Relaxed structures from a DFT study of one H2 molecule in hydrogenated amorphous silicon carbide (SiC:H) with 42% H (modelled as Si40C44H60)

They can include metastable forms, forms that only their symmetry keeps from distorting, and reference structures, such as a clean host or a free molecule. Many lattices were held, and may come from another functional. Learned potentials proposed many of the starting structures, and made any amorphous part.

A cell of the film with one added H2 (44 C, 62 H and 40 Si atoms), relaxed in r2SCAN+rVV10:
146
Lattice="11.3069 0.6532 0.2007 0.643 11.8084 0.0345 0.1989 0.0314 11.1319" pbc="T T T"
C 1.928 6.921 0.086
H 3.033 6.905 0.11
C 4.008 2.865 0.402
Si 8.946 5.298 0.36
H 3.048 10.421 0.545
H 3.618 1.867 0.608
H 11.147 6.188 0.618
C 10.334 12.208 0.561
Si 9.105 2.178 0.809
C 7.185 2.302 0.784
H 1.616 6.134 0.77
Si 5.678 5.46 0.93
H 5.398 6.93 0.922
Si 1.453 8.55 0.951
C 10.853 9.313 1.079
Si 6.578 0.609 1.242
C 10.314 6.128 1.329
H 1.535 4.358 1.428
C 7.432 5.159 1.615
H 5.534 10.284 1.667
H 5.229 0.736 1.816
Si 3.959 4.064 1.821
C 8.166 8.291 1.839
Si 10.084 10.974 2.021
H 10.654 5.487 2.15
Si 10.053 7.875 2.052
H 3.028 1.08 2.208
Si 7.515 3.386 2.299
C 2.183 4.468 2.3
C 9.313 2.852 2.535
C 8.237 11.448 2.549
H 10.102 3.598 2.628
H 2.049 5.456 2.741
Si 7.501 6.698 2.657
C 2.135 8.535 2.693
C 5.624 10.008 2.728
H 5.033 9.095 2.82
H 2.765 7.654 2.875
H 2.761 9.422 2.851
H 1.859 3.726 3.039
Si 7.5 9.764 3.009
C 3.455 1.127 3.213
H 0.425 6.308 3.287
H 9.404 2.133 3.351
H 5.284 5.876 3.44
Si 4.636 2.633 3.464
C 6.55 2.526 3.606
H 8.604 6.513 3.628
H 5.326 7.615 3.623
C 5.937 6.719 3.705
C 10.981 7.702 3.813
C 10.92 10.74 3.779
H 2.608 1.332 3.892
Si 0.702 8.592 3.871
Si 4.856 11.327 3.857
H 11.511 11.64 4.031
Si 7.11 0.774 4.073
H 8.002 4.952 4.561
H 10.019 5.4 4.586
H 3.802 10.621 4.651
H 3.287 5.591 4.794
C 8.061 9.638 4.91
H 0.947 4.208 4.995
C 6.168 11.948 4.998
H 9.315 1.313 5.175
C 4.52 3.21 5.23
Si 9.655 10.697 5.224
Si 6.415 3.375 5.268
Si 10.079 6.734 5.259
H 1.204 8.665 5.274
C 8.474 0.636 5.37
H 3.66 7.789 5.392
H 3.731 8.531 5.384
C 7.447 4.894 5.51
Si 6.493 6.505 5.473
H 1.505 2.744 5.762
Si 3.267 4.454 5.765
Si 8.213 7.987 5.82
C 1.497 3.837 5.869
Si 6.739 10.528 6.047
Si 4.906 1.54 6.083
H 9.529 3.437 6.108
H 2.631 0.757 6.308
H 5.649 9.54 6.31
H 5.357 6.51 6.425
C 6.561 2.163 6.649
Si 8.842 4.592 6.754
C 3.413 0.984 7.045
H 10.936 9.471 6.994
C 10.246 10.322 6.992
H 0.796 11.739 7.007
Si 7.799 0.872 7.116
H 3.633 5.062 7.067
C 10.247 5.909 7.118
H 11.127 2.555 7.296
Si 0.457 4.207 7.407
H 2.717 8.001 7.56
H 3.016 1.76 7.71
C 8.391 8.152 7.683
C 7.453 11.168 7.695
H 4.204 11.882 7.659
H 5.481 4.301 7.827
Si 11.086 11.663 8.014
Si 6.45 3.204 8.075
H 7.427 7.913 8.145
Si 8.768 9.868 8.122
C 11.125 3.189 8.187
H 6.551 6.293 8.325
H 11.568 8.447 8.257
C 8.095 4.047 8.381
Si 9.708 7.055 8.558
H 3.243 10.615 8.571
C 9.035 1.018 8.683
H 0.572 2.091 8.655
C 2.804 7.918 8.654
H 2.525 4.327 8.773
C 1.553 4.833 8.867
H 3.86 7.69 8.866
H 4.649 2.188 9.037
Si 9.48 2.947 9.063
C 11.26 7.93 9.182
Si 6.516 11.945 9.232
C 5.711 2 9.258
Si 7.325 5.509 9.314
Si 2.402 9.654 9.313
Si 1.647 6.637 9.408
C 11.911 10.821 9.444
H 5.172 11.323 9.353
H 1.068 4.367 9.744
H 5.046 4.914 9.862
C 9.159 9.797 9.963
C 8.652 6.574 10.136
H 0.915 0.8 10.332
Si 10.889 9.405 10.251
Si 9.21 11.665 10.314
C 6.001 4.758 10.387
H 3.633 3.29 10.678
H 6.732 8.573 10.665
Si 0.939 11.289 10.692
Si 5.956 2.905 10.835
C 9.817 3.603 10.823
C 7.401 11.596 10.809
H 10.912 3.711 10.901
Si 8.182 8.366 10.954
H 7.213 10.542 11.015
C 2.343 10.083 11.181

A cell of the film with one added H2 (44 C, 62 H and 40 Si atoms), relaxed in r2SCAN+rVV10:
146
Lattice="11.3069 0.6532 0.2007 0.643 11.8084 0.0345 0.1989 0.0314 11.1319" pbc="T T T"
C 4.004 2.851 0.426
Si 8.951 5.261 0.372
H 3.059 10.39 0.515
H 3.608 1.856 0.637
H 11.139 6.179 0.562
C 10.333 12.181 0.577
H 1.637 6.105 0.727
Si 9.104 2.149 0.825
C 7.183 2.273 0.799
Si 1.464 8.522 0.917
Si 5.696 5.443 0.965
H 5.415 6.911 0.96
C 10.862 9.278 1.084
Si 6.57 0.583 1.259
C 10.337 6.097 1.306
H 1.554 4.353 1.429
C 7.452 5.129 1.639
H 5.539 10.25 1.685
H 5.222 0.715 1.834
Si 3.969 4.05 1.843
C 8.194 8.25 1.878
Si 10.077 10.942 2.027
H 10.72 5.45 2.102
Si 10.08 7.83 2.064
H 3.017 1.058 2.225
Si 7.515 3.354 2.314
C 2.195 4.474 2.305
C 9.313 2.821 2.553
H 10.101 3.571 2.643
C 2.155 8.517 2.646
C 8.23 11.42 2.561
H 2.069 5.473 2.722
Si 7.574 6.647 2.703
C 5.626 9.977 2.747
H 2.795 7.647 2.841
H 5.03 9.066 2.839
H 2.764 9.414 2.81
Si 7.503 9.735 3.035
H 1.859 3.75 3.056
C 3.449 1.101 3.229
H 0.465 6.234 3.296
H 9.412 2.097 3.363
Si 4.63 2.608 3.477
H 5.346 5.873 3.508
C 6.543 2.497 3.617
H 8.695 6.43 3.667
C 6.019 6.708 3.749
H 5.432 7.619 3.664
C 11.012 7.624 3.802
Si 0.728 8.563 3.83
C 10.91 10.696 3.777
H 2.603 1.303 3.911
Si 4.852 11.3 3.871
H 11.522 11.585 4.022
Si 7.102 0.749 4.086
H 8.092 4.885 4.576
H 3.796 10.591 4.661
H 3.285 5.57 4.768
C 8.052 9.651 4.936
H 0.936 4.223 4.99
C 6.155 11.933 5.016
H 9.298 1.322 5.191
C 4.518 3.199 5.24
H 1.276 8.72 5.203
Si 9.655 10.693 5.241
Si 6.417 3.353 5.274
C 8.47 0.629 5.38
H 3.715 7.723 5.399
H 3.746 8.467 5.356
C 7.496 4.843 5.503
Si 6.625 6.489 5.489
Si 10.415 7.18 5.632
H 1.49 2.74 5.728
Si 3.262 4.448 5.757
C 1.485 3.831 5.858
Si 8.3 8.032 5.865
Si 4.895 1.529 6.096
Si 6.729 10.517 6.067
H 9.499 3.334 6.161
H 2.617 0.746 6.326
H 5.645 9.52 6.328
H 11.501 7.893 6.353
H 5.516 6.545 6.474
C 6.549 2.147 6.663
Si 8.831 4.521 6.776
H 3.626 5.082 7.047
H 10.941 9.511 7.034
C 10.227 10.337 7.022
H 0.786 11.73 7.037
Si 7.79 0.857 7.131
C 3.399 0.985 7.06
C 10.185 5.814 7.092
H 11.125 2.516 7.322
Si 0.436 4.173 7.399
H 2.644 8 7.512
H 3.002 1.769 7.714
C 8.365 8.147 7.737
C 7.441 11.156 7.715
H 4.19 11.891 7.687
H 5.463 4.28 7.851
Si 11.066 11.663 8.039
Si 6.428 3.178 8.096
C 11.117 3.161 8.203
H 7.391 7.917 8.181
Si 8.759 9.862 8.157
H 11.517 8.424 8.262
C 8.074 4.01 8.407
H 6.542 6.267 8.352
H 3.206 10.603 8.529
Si 9.671 7.013 8.577
C 2.767 7.908 8.602
C 9.02 1.005 8.709
H 0.563 2.076 8.68
H 2.506 4.31 8.743
C 1.536 4.817 8.843
H 3.828 7.675 8.777
H 4.624 2.163 9.07
Si 9.467 2.919 9.082
C 11.229 7.895 9.185
Si 6.501 11.925 9.25
C 5.688 1.978 9.279
Si 7.311 5.476 9.336
Si 2.383 9.638 9.284
Si 1.631 6.621 9.375
H 5.16 11.295 9.369
C 11.889 10.793 9.452
H 1.059 4.357 9.728
H 5.036 4.898 9.906
C 9.149 9.778 9.997
C 8.639 6.537 10.157
H 0.899 0.773 10.325
Si 10.877 9.372 10.26
Si 9.201 11.645 10.339
C 5.995 4.736 10.421
H 3.631 3.277 10.703
H 6.731 8.546 10.715
Si 0.933 11.261 10.694
C 9.817 3.571 10.838
C 7.387 11.574 10.825
Si 5.95 2.882 10.855
H 10.913 3.678 10.911
Si 8.183 8.334 10.989
H 7.2 10.519 11.027
C 2.136 6.928 11.176
H 3.241 6.922 11.187
C 2.35 10.06 11.153

A cell of the film with one added H2 (44 C, 62 H and 40 Si atoms), relaxed in r2SCAN+rVV10:
146
Lattice="11.3069 0.6532 0.2007 0.643 11.8084 0.0345 0.1989 0.0314 11.1319" pbc="T T T"
Si 8.929 5.251 0.329
C 3.984 2.841 0.381
H 3.048 10.359 0.445
H 11.124 6.159 0.527
C 10.317 12.169 0.531
H 3.59 1.845 0.592
H 1.621 6.084 0.674
Si 9.086 2.138 0.78
C 7.165 2.265 0.754
Si 5.673 5.435 0.924
H 5.388 6.902 0.922
Si 1.446 8.502 0.862
C 10.844 9.264 1.039
Si 6.552 0.574 1.215
C 10.316 6.083 1.266
H 1.53 4.345 1.398
C 7.43 5.121 1.598
H 5.537 10.255 1.63
H 5.207 0.709 1.798
Si 3.948 4.039 1.799
C 8.184 8.239 1.844
Si 10.066 7.816 2.025
Si 10.063 10.93 1.984
H 10.691 5.433 2.063
H 2.995 1.044 2.177
Si 7.495 3.345 2.271
C 2.178 4.469 2.269
C 9.293 2.811 2.509
C 8.217 11.412 2.516
H 10.082 3.559 2.6
C 2.141 8.502 2.589
H 2.059 5.472 2.68
Si 7.55 6.64 2.665
H 2.747 9.402 2.749
C 5.615 9.97 2.689
H 2.785 7.634 2.784
H 5.019 9.059 2.765
H 1.845 3.752 3.027
Si 7.489 9.727 2.989
C 3.426 1.086 3.181
H 9.391 2.085 3.318
H 0.45 6.213 3.258
Si 4.606 2.595 3.431
H 5.321 5.866 3.467
C 6.521 2.49 3.573
H 8.665 6.418 3.634
H 5.393 7.613 3.612
C 5.987 6.707 3.705
C 10.899 10.678 3.74
C 11 7.608 3.76
Si 0.723 8.544 3.785
Si 4.832 11.284 3.821
H 2.58 1.286 3.863
Si 7.082 0.741 4.041
H 11.509 11.568 3.984
H 8.045 4.894 4.539
H 3.787 10.558 4.609
H 3.269 5.587 4.767
H 0.913 4.225 4.943
C 8.032 9.643 4.889
C 6.133 11.925 4.965
H 9.275 1.314 5.153
C 4.489 3.189 5.192
Si 6.386 3.347 5.229
H 1.3 8.685 5.151
Si 9.635 10.682 5.198
C 8.448 0.618 5.337
Si 6.585 6.495 5.449
C 7.451 4.846 5.468
Si 10.39 7.17 5.586
H 1.46 2.734 5.67
Si 3.237 4.438 5.724
C 1.458 3.824 5.809
Si 8.276 8.023 5.816
Si 4.869 1.518 6.047
Si 6.706 10.509 6.013
H 9.457 3.332 6.102
H 5.614 9.509 6.24
H 2.59 0.742 6.27
H 11.466 7.891 6.312
H 5.468 6.58 6.426
C 6.523 2.138 6.617
Si 8.797 4.517 6.728
C 3.372 0.969 7.007
H 3.601 5.032 7.033
C 10.157 5.803 7.043
H 10.91 9.498 6.996
C 10.197 10.325 6.98
Si 7.761 0.845 7.086
H 12.065 12.369 7.193
H 11.077 2.503 7.258
Si 0.403 4.156 7.348
H 2.568 7.96 7.438
H 4.16 11.868 7.625
H 2.979 1.748 7.67
C 8.345 8.134 7.689
C 7.406 11.144 7.671
H 5.446 4.279 7.801
Si 6.407 3.174 8.047
Si 11.036 11.65 7.994
C 11.083 3.143 8.144
H 7.373 7.894 8.127
Si 8.726 9.85 8.115
H 11.482 8.407 8.22
H 6.52 6.258 8.306
C 8.051 4.003 8.362
H 5.404 9.087 8.398
Si 9.642 7 8.531
C 2.707 7.87 8.528
H 3.18 10.563 8.457
H 0.534 2.049 8.609
C 8.992 0.992 8.665
H 2.461 4.283 8.71
H 3.762 7.621 8.689
C 1.49 4.791 8.801
H 4.607 2.164 9.025
Si 9.44 2.907 9.035
C 11.191 7.879 9.141
H 5.617 8.8 9.053
C 5.672 1.981 9.234
Si 2.352 9.606 9.219
Si 6.471 11.931 9.208
Si 7.287 5.468 9.294
Si 1.586 6.594 9.324
H 5.114 11.348 9.336
C 11.861 10.776 9.402
H 1.004 4.333 9.682
H 5.012 4.888 9.864
C 9.12 9.767 9.957
C 8.614 6.526 10.115
Si 10.849 9.358 10.215
H 0.884 0.753 10.269
Si 9.175 11.634 10.295
C 5.972 4.731 10.379
Si 0.917 11.242 10.641
H 3.611 3.265 10.657
H 6.715 8.532 10.733
Si 5.931 2.877 10.812
C 9.796 3.56 10.791
C 7.359 11.567 10.78
H 10.892 3.668 10.861
Si 8.171 8.321 10.96
H 7.169 10.512 10.976
C 2.111 6.908 11.12
H 3.217 6.903 11.118
C 2.334 10.034 11.089

A cell of the film (44 C, 60 H and 40 Si atoms), relaxed in r2SCAN+rVV10:
144
Lattice="11.3069 0.6532 0.2007 0.643 11.8084 0.0345 0.1989 0.0314 11.1319" pbc="T T T"
C 1.933 6.92 0.076
H 3.038 6.905 0.1
C 4.007 2.863 0.403
Si 8.945 5.299 0.363
H 3.053 10.418 0.538
H 3.618 1.864 0.611
H 11.149 6.185 0.624
C 10.339 12.209 0.562
Si 9.107 2.178 0.811
C 7.186 2.303 0.786
H 1.622 6.131 0.758
Si 5.676 5.459 0.933
H 5.395 6.928 0.924
Si 1.459 8.547 0.946
C 10.858 9.312 1.079
Si 6.582 0.61 1.245
C 10.315 6.127 1.333
H 1.534 4.359 1.429
C 7.431 5.162 1.62
H 5.545 10.293 1.659
H 5.234 0.738 1.82
Si 3.959 4.061 1.822
C 8.17 8.293 1.84
Si 10.091 10.974 2.024
Si 10.056 7.876 2.055
H 3.027 1.072 2.211
H 10.652 5.486 2.155
Si 7.514 3.387 2.301
C 2.183 4.469 2.301
C 9.313 2.853 2.538
H 10.102 3.599 2.631
C 8.243 11.45 2.551
H 2.051 5.458 2.74
Si 7.495 6.704 2.659
C 2.143 8.532 2.686
C 5.631 10.011 2.719
H 5.042 9.096 2.801
H 2.768 9.42 2.843
H 2.773 7.651 2.87
H 1.858 3.728 3.041
Si 7.504 9.766 3.008
C 3.454 1.119 3.216
H 0.427 6.305 3.292
H 9.404 2.134 3.354
H 5.276 5.885 3.444
Si 4.634 2.628 3.465
C 6.549 2.526 3.609
H 8.595 6.52 3.634
H 5.313 7.625 3.625
C 5.928 6.73 3.707
C 10.985 7.703 3.817
C 10.93 10.738 3.784
H 2.606 1.324 3.894
Si 0.715 8.589 3.87
Si 4.857 11.318 3.857
H 11.518 11.639 4.036
Si 7.11 0.774 4.075
H 7.983 4.968 4.57
H 10.01 5.402 4.585
H 3.814 10.593 4.65
H 3.287 5.602 4.809
C 8.064 9.639 4.91
H 0.943 4.201 4.991
C 6.168 11.946 4.999
H 9.315 1.315 5.178
C 4.515 3.208 5.229
Si 9.657 10.697 5.225
Si 6.408 3.378 5.271
Si 10.077 6.735 5.26
H 1.245 8.655 5.268
C 8.475 0.636 5.372
C 7.429 4.904 5.519
Si 6.48 6.52 5.477
H 1.506 2.742 5.766
Si 3.264 4.455 5.768
Si 8.212 7.989 5.82
C 1.494 3.835 5.867
Si 6.739 10.525 6.046
Si 4.904 1.538 6.083
H 9.516 3.442 6.101
H 2.629 0.753 6.31
H 5.646 9.533 6.3
H 5.331 6.555 6.416
C 6.559 2.163 6.649
Si 8.833 4.596 6.755
C 3.412 0.981 7.046
H 10.939 9.471 6.994
C 10.247 10.322 6.993
H 0.795 11.74 7.007
Si 7.797 0.872 7.116
H 3.633 5.047 7.075
C 10.242 5.908 7.118
H 11.119 2.556 7.292
Si 0.453 4.207 7.404
H 2.724 8.002 7.546
H 3.015 1.755 7.712
C 8.39 8.152 7.684
C 7.452 11.166 7.696
H 4.206 11.878 7.659
H 5.478 4.299 7.829
Si 11.086 11.664 8.014
Si 6.448 3.203 8.076
H 7.427 7.914 8.147
Si 8.769 9.868 8.123
C 11.121 3.188 8.184
H 6.549 6.292 8.326
H 11.565 8.448 8.256
C 8.092 4.047 8.383
H 0.568 2.088 8.649
Si 9.707 7.055 8.558
C 2.805 7.919 8.641
H 3.244 10.616 8.567
C 9.034 1.017 8.684
H 2.519 4.322 8.772
C 1.55 4.833 8.862
H 3.86 7.691 8.859
H 4.648 2.185 9.039
Si 9.478 2.948 9.064
C 11.26 7.93 9.181
Si 6.517 11.943 9.235
C 5.711 1.998 9.26
Si 7.324 5.509 9.317
Si 2.403 9.654 9.307
Si 1.649 6.637 9.399
C 11.912 10.821 9.444
H 5.174 11.32 9.357
H 1.062 4.372 9.741
H 5.045 4.913 9.865
C 9.161 9.797 9.964
C 8.651 6.574 10.137
H 0.919 0.8 10.33
Si 10.892 9.405 10.251
Si 9.213 11.665 10.316
C 5.999 4.758 10.39
H 3.633 3.287 10.68
H 6.733 8.574 10.668
Si 0.943 11.289 10.691
Si 5.956 2.904 10.836
C 9.816 3.603 10.825
C 7.403 11.596 10.812
H 10.912 3.713 10.901
Si 8.184 8.366 10.955
H 7.216 10.542 11.017
C 2.347 10.081 11.175
